Relaxed structures: In0.3125Al0.3125Ga0.375P/In0.375Ga0.625P on GaAs(001)

Each layer is strained to the substrate's lattice, and an alloy is one quasirandom cell.

A superlattice of the two layers (Al9Ga24In15P48), relaxed in r2SCAN:
96
Lattice="7.9917 0 0 0 7.9917 0 0 0 33.2217" pbc="T T T"
Al 0.014 7.972 0.62
Ga 3.979 7.972 0.626
Al 0.016 4.011 0.671
Al 3.983 4.01 0.669
P 5.993 0.068 1.898
P 5.982 3.917 1.95
P 2.014 4.01 2.019
P 1.998 7.97 1.969
Ga 2.013 1.972 3.326
Al 5.974 1.969 3.321
Ga 2.017 6.012 3.336
In 5.972 6.011 3.373
P 7.988 1.988 4.613
P 3.992 1.894 4.704
P 0.118 5.992 4.697
P 3.874 6.085 4.786
In 0.033 0.007 6.19
Ga 3.946 -0.001 6.183
In 0.046 3.978 6.188
In 3.958 3.979 6.183
P 5.889 7.894 7.56
P 2.087 0.012 7.68
P 5.996 4.093 7.662
P 2.005 3.978 7.779
Ga 2.02 1.971 9.043
In 5.979 1.969 9.028
Ga 2.018 6.014 9.043
Al 5.974 6.02 9.02
P 0.111 1.974 10.425
P 3.998 6.007 10.398
P 7.99 6.019 10.368
P 3.891 1.986 10.455
Al 0.031 0.002 11.737
Al 0.037 3.993 11.693
Al 3.964 3.995 11.71
Ga 3.956 0.003 11.754
P 5.99 3.884 12.945
P 5.996 0.106 13.001
P 2.007 4.006 13.067
P 1.99 7.981 13.121
Ga 2.008 2.016 14.432
Al 5.981 2.017 14.415
Ga 2.011 5.974 14.42
In 5.982 5.973 14.372
P 7.987 2.086 15.738
P 3.996 1.998 15.8
P 0.089 5.911 15.76
P 3.91 5.991 15.818
Ga 0.019 4.016 17.135
Ga 3.978 4.014 17.134
Ga 3.975 7.968 17.145
In 0.015 7.983 17.192
P 5.99 4.084 18.435
P 2.003 4.063 18.476
P 2.119 7.909 18.599
P 5.87 7.895 18.559
In 5.95 2.032 19.932
Ga 2.036 5.948 19.93
Ga 5.955 5.95 19.917
In 2.041 2.03 19.978
P 7.988 5.986 21.205
P 3.999 5.882 21.33
P 7.979 1.99 21.4
P 4.009 2.106 21.527
Ga 3.999 4.038 22.85
In 7.989 4.037 22.842
In 4 7.948 22.849
In 7.989 7.938 22.846
P 2.105 4.018 24.275
P 5.887 4.019 24.28
P 2 7.987 24.393
P 5.993 7.987 24.398
Ga 2.036 5.967 25.64
Ga 5.958 5.967 25.64
Ga 2.036 2.043 25.651
Ga 5.958 2.043 25.653
P 0.001 2.122 26.929
P 0 5.889 26.869
P 3.999 5.995 26.995
P 3.997 2.005 27.052
Ga 4 4.04 28.35
Ga 7.99 4.047 28.324
In 7.988 7.967 28.302
Ga 3.999 7.954 28.358
P 1.994 4.105 29.652
P 6 4.096 29.667
P 2.081 7.889 29.733
P 5.911 7.899 29.748
In 2.009 2.022 31.089
In 5.984 2.023 31.134
Ga 2.012 5.975 31.128
Ga 5.982 5.977 31.132
P 0.004 5.981 32.485
P 3.994 5.969 32.5
P 0.024 2.009 32.627
P 3.973 2.015 32.637
